Relaxed crystal structures

BeB10C4 (C2), relaxed in r2SCAN+rVV10:
{"group": "C2", "cell": {"a": 9.656, "b": 5.503, "c": 5.195, "beta": 130.15}, "sites": [["Be", "2b", 0, 0.5, 0.5], ["B", "4c", 0.0093, -0.0865, 0.3439], ["B", "4c", 0.1757, 0.7504, 0.3562], ["C", "4c", 0.164, 0.07, 0.3332], ["B", "4c", 0.2002, -0.088, 0.0801], ["B", "4c", 0.9399, 0.1732, 0.0804], ["B", "4c", 0.936, 0.6536, 0.0635], ["C", "4c", 0.373, -0.0878, 0.116]]}

B5C2 (C2), relaxed in r2SCAN+rVV10:
{"group": "C2", "cell": {"a": 9.489, "b": 5.446, "c": 4.924, "beta": 131.25}, "sites": [["B", "4c", 0.0071, -0.0018, 0.3429], ["B", "4c", 0.1731, 0.8291, 0.3517], ["C", "4c", 0.1633, 0.1623, 0.3284], ["B", "4c", 0.2092, 0, 0.1037], ["B", "4c", 0.9466, 0.2648, 0.1033], ["B", "4c", 0.9451, 0.7343, 0.0963], ["C", "4c", 0.419, 0.0003, 0.259]]}

B5C2 (C2/c), relaxed in r2SCAN+rVV10:
{"group": "C2/c", "cell": {"a": 9.489, "b": 5.444, "c": 9.845, "beta": 131.24}, "sites": [["B", "8f", 0.0071, 0.0014, 0.1714], ["B", "8f", 0.1741, 0.8315, 0.1768], ["C", "8f", 0.1628, 0.1635, 0.1638], ["B", "8f", 0.209, 0.0017, 0.0515], ["B", "8f", 0.9447, 0.2662, 0.0479], ["B", "8f", 0.9471, 0.7356, 0.0519], ["C", "8f", 0.4189, 0, 0.1295]]}

Be2SiC2 (Ibca), relaxed in r2SCAN+rVV10:
{"group": "Ibca", "cell": {"a": 8.755, "b": 8.746, "c": 8.708}, "sites": [["Si", "16f", 0.3779, 0.1403, 0.3767], ["Be", "16f", 0.3855, 0.3878, 0.1489], ["Be", "16f", 0.1454, 0.3745, 0.3959], ["C", "8b", 0.25, 0.25, 0.25], ["C", "8c", 0.9761, 0, 0.25], ["C", "8d", 0.25, 0.9769, 0], ["C", "8e", 0, 0.25, 0.991]]}

Si7C9 (P3m1), relaxed in r2SCAN+rVV10:
{"group": "P3m1", "cell": {"a": 6.031, "c": 4.941}, "sites": [["C", "1a", 0, 0, 0], ["Si", "3d", 0.5014, 0.4986, 0.001], ["C", "1a", 0, 0, 0.3309], ["C", "3d", 0.4994, 0.5006, 0.3794], ["Si", "1c", "2/3", "1/3", 0.5015], ["Si", "3d", 0.1622, 0.8378, 0.4951], ["C", "1c", "2/3", "1/3", 0.8772], ["C", "3d", 0.1505, 0.8495, 0.8816]]}
